Relaxed structures: Fd-3m Mg2GeO4(110) on P4mm BaTiO3(110)

1 cell of Mg2GeO4(110) on 2 of BaTiO3(110), with [1-10] along [1-10]; the film is strained by −1.8% and −3.3% in the plane and +1.7% along its normal. The learned potential PET-MAD placed the film on the substrate, for up to three pairs of terminations. DFT then relaxed up to 6 Å on each side of the interface, with the rest of the substrate held and the rest of the film rigid, and the same atoms of each slab alone.

The interface (14 Ba, 14 Ge, 28 Mg, 98 O and 14 Ti atoms), relaxed in r2SCAN+rVV10:
168
Lattice="0 5.6231 0 -8.0758 0 0 0 0 53.76" pbc="T T F"
O -6.103 1.396 6.75
O -2.065 1.396 6.75
Ba -4.04 5.618 7.771
Ba -0.002 5.618 7.771
O -4.111 2.929 7.933
O -0.073 2.929 7.933
Ti -6.017 2.592 8.014
Ti -1.979 2.592 8.014
O -6.12 4.353 9.256
O -2.082 4.353 9.256
O -6.091 1.456 9.42
O -2.053 1.456 9.42
Ti -5.972 5.542 10.726
Ti -1.935 5.542 10.726
O -4.129 5.612 10.724
O -0.091 5.612 10.724
Ba -8.06 2.79 10.77
Ba -4.022 2.79 10.77
O -6.101 1.406 12.152
O -2.063 1.406 12.152
O -6.101 4.217 12.152
O -2.063 4.217 12.152
Ba -8.063 0 13.558
Ba -4.025 0 13.558
Ti -5.989 2.812 13.558
O -4.123 2.812 13.558
Ti -1.951 2.812 13.558
O -0.085 2.812 13.558
O -6.101 1.406 14.964
O -2.063 1.406 14.964
O -6.101 4.217 14.964
O -2.063 4.217 14.964
Ti -5.989 0 16.369
O -4.123 0 16.369
Ti -1.951 0 16.369
O -0.085 0 16.369
Ba -8.063 2.812 16.369
Ba -4.025 2.812 16.369
O -6.101 1.406 17.775
O -2.063 1.406 17.775
O -6.101 4.217 17.775
O -2.063 4.217 17.775
Ba -8.063 0 19.181
Ba -4.025 0 19.181
Ti -5.989 2.812 19.181
O -4.123 2.812 19.181
Ti -1.951 2.812 19.181
O -0.085 2.812 19.181
O -6.105 1.44 20.561
O -2.065 1.408 20.602
O -6.098 4.242 20.583
O -2.071 4.214 20.603
O -4.092 0.018 21.984
O -0.132 0.001 21.996
Ba -8.029 2.83 21.987
Ba -4.066 2.807 21.985
Ti -5.934 5.593 22.038
Ti -1.978 5.613 21.952
O -6.116 1.436 23.36
O -2.086 1.382 23.435
O -2.107 4.21 23.446
O -6.06 4.285 23.386
Ba -8.012 0.137 24.665
Ti -2.059 2.778 24.703
O -4.087 2.777 24.756
O -0.139 2.899 24.75
Ti -5.926 2.716 24.893
Ba -3.981 5.622 25.054
O -6.085 1.335 26.138
O -1.818 1.289 26.217
O -6.268 3.981 26.279
O -2.118 3.969 26.335
Mg -0.185 3.666 26.567
O -4.069 5.32 27.739
O -0.042 5.293 27.712
Mg -6.072 5.396 27.72
Ge -1.085 1.098 27.812
Mg -5.988 2.543 27.823
O -4.044 2.482 27.832
Ge -3.08 3.892 27.869
O -8.038 2.444 27.966
Mg -4.046 1.079 29.213
O -6.072 1.1 29.271
O -2.039 1.082 29.281
Mg -8.043 3.934 29.327
O -1.999 3.922 29.277
O -6.049 3.955 29.28
O -4.047 2.488 30.747
O -4.037 5.346 30.748
Ge -7.041 1.118 30.754
Mg -2.03 2.511 30.754
O -0.005 2.537 30.78
Ge -5.069 3.921 30.757
Mg -2.029 5.323 30.769
O -0.009 5.321 30.758
O -6.071 1.108 32.239
Mg -4.041 1.111 32.235
O -2.013 1.114 32.232
O -6.052 3.925 32.239
O -2.034 3.92 32.232
Mg -0.005 3.922 32.235
Ge -1.037 1.104 33.713
Mg -6.061 2.517 33.713
O -4.034 2.505 33.712
O -0.013 2.529 33.713
Ge -3.01 3.929 33.714
O -8.075 5.304 33.713
Mg -6.061 5.329 33.712
O -4.047 5.353 33.713
O -6.072 1.108 35.187
Mg -4.043 1.111 35.19
O -2.014 1.113 35.193
O -6.051 3.926 35.186
O -2.033 3.919 35.193
Mg -0.004 3.922 35.19
Ge -7.048 1.118 36.668
O -4.037 2.492 36.667
Mg -2.023 2.518 36.667
O -0.009 2.542 36.667
Ge -5.075 3.916 36.667
O -8.072 5.316 36.667
O -4.051 5.34 36.667
Mg -2.023 5.328 36.667
O -6.071 1.108 38.148
Mg -4.041 1.111 38.145
O -2.013 1.114 38.141
O -6.052 3.925 38.148
O -2.034 3.92 38.142
Mg -0.005 3.922 38.145
Ge -1.037 1.104 39.622
Mg -6.061 2.517 39.622
O -4.034 2.505 39.622
O -0.013 2.529 39.622
Ge -3.01 3.929 39.623
O -8.075 5.304 39.622
Mg -6.061 5.329 39.622
O -4.047 5.353 39.622
O -6.072 1.108 41.096
Mg -4.043 1.111 41.099
O -2.014 1.113 41.103
O -6.051 3.926 41.096
O -2.033 3.919 41.102
Mg -0.004 3.922 41.099
Ge -7.01 1.11 42.59
O -4.062 2.484 42.57
O -0.006 2.514 42.605
Mg -2.056 2.551 42.559
Ge -5.066 3.923 42.579
Mg -2.056 5.294 42.558
O -0.007 5.331 42.603
O -4.06 5.361 42.57
O -2.057 1.111 43.952
O -6.072 3.924 44.021
O -6.119 1.112 44.139
Mg -4.065 1.111 44.139
Mg -8.06 3.923 44.06
O -1.987 3.922 44.064
Ge -0.893 1.112 45.181
O -4.009 2.496 45.514
O -4.012 5.349 45.513
O -0.002 2.492 45.599
Mg -5.934 2.625 45.597
Ge -3.017 3.924 45.616
Mg -5.936 5.224 45.598
O 0 5.356 45.595
O -6.365 3.922 46.943
O -2.035 3.925 47.021
Mg -0.17 3.925 47.011

The strained slab of Fd-3m Mg2GeO4(110) alone (14 Ge, 28 Mg and 56 O atoms), relaxed in r2SCAN+rVV10:
98
Lattice="0 5.6231 0 -8.0758 0 0 0 0 34.56" pbc="T T F"
Mg -0.29 3.942 6.96
O -6.516 4.135 7.115
O -2.015 2.893 7.227
O -1.1 5.586 7.474
Ge -1.361 1.455 8.244
Mg -6.073 2.656 8.34
O -3.869 5.359 8.284
O -7.992 2.435 8.437
Ge -3.025 3.856 8.413
Mg -5.782 5.251 8.395
O -4.187 2.567 8.493
O -6.093 1.064 9.775
Mg -4.046 1.134 9.799
O -2.057 1.2 9.849
Mg -8.029 3.817 9.908
O -1.952 3.935 9.853
O -6.062 3.957 9.919
Ge -7.029 1.087 11.3
O -4.047 2.494 11.346
Mg -2.033 2.535 11.347
O -0.003 5.297 11.277
O -4.031 5.361 11.307
Mg -2.013 5.356 11.284
O -8.068 2.501 11.366
Ge -5.048 3.928 11.358
O -6.07 1.11 12.807
Mg -4.041 1.113 12.804
O -2.013 1.117 12.8
O -6.052 3.928 12.807
O -2.034 3.922 12.801
Mg -0.005 3.925 12.804
Ge -1.037 1.107 14.281
Mg -6.061 2.519 14.281
O -4.034 2.507 14.281
O -0.013 2.531 14.281
Ge -3.01 3.932 14.282
O -8.075 5.306 14.281
Mg -6.061 5.332 14.281
O -4.047 5.356 14.281
O -6.072 1.11 15.756
Mg -4.043 1.113 15.759
O -2.014 1.116 15.762
O -6.051 3.928 15.755
O -2.032 3.922 15.762
Mg -0.003 3.925 15.759
Ge -7.048 1.12 17.237
O -4.037 2.495 17.236
Mg -2.023 2.52 17.236
O -0.009 2.544 17.236
Ge -5.075 3.918 17.236
O -8.071 5.319 17.236
O -4.051 5.343 17.236
Mg -2.023 5.331 17.236
O -6.07 1.11 18.716
Mg -4.041 1.113 18.713
O -2.013 1.117 18.71
O -6.052 3.928 18.717
O -2.034 3.922 18.71
Mg -0.005 3.925 18.713
Ge -1.037 1.107 20.191
Mg -6.061 2.519 20.191
O -4.034 2.507 20.191
O -0.013 2.531 20.191
Ge -3.01 3.932 20.192
O -8.075 5.306 20.191
Mg -6.061 5.332 20.191
O -4.047 5.356 20.191
O -6.072 1.11 21.665
Mg -4.043 1.113 21.668
O -2.014 1.116 21.671
O -6.051 3.928 21.664
O -2.032 3.922 21.671
Mg -0.003 3.925 21.668
O -4.061 2.486 23.138
Mg -2.056 2.554 23.128
Ge -5.066 3.925 23.148
Mg -2.056 5.296 23.127
O -4.06 5.364 23.138
Ge -7.01 1.113 23.159
O -0.006 2.516 23.173
O -0.007 5.334 23.172
O -2.057 1.113 24.521
Mg -8.06 3.925 24.629
O -6.072 3.926 24.59
O -1.987 3.924 24.633
O -6.119 1.115 24.708
Mg -4.064 1.114 24.708
Ge -0.893 1.115 25.749
O -4.009 2.499 26.083
O -4.012 5.351 26.081
O -0.002 2.494 26.168
Mg -5.934 2.628 26.166
Ge -3.016 3.926 26.185
Mg -5.936 5.227 26.166
O 0 5.359 26.164
O -6.365 3.925 27.512
O -2.034 3.928 27.59
Mg -0.169 3.928 27.58
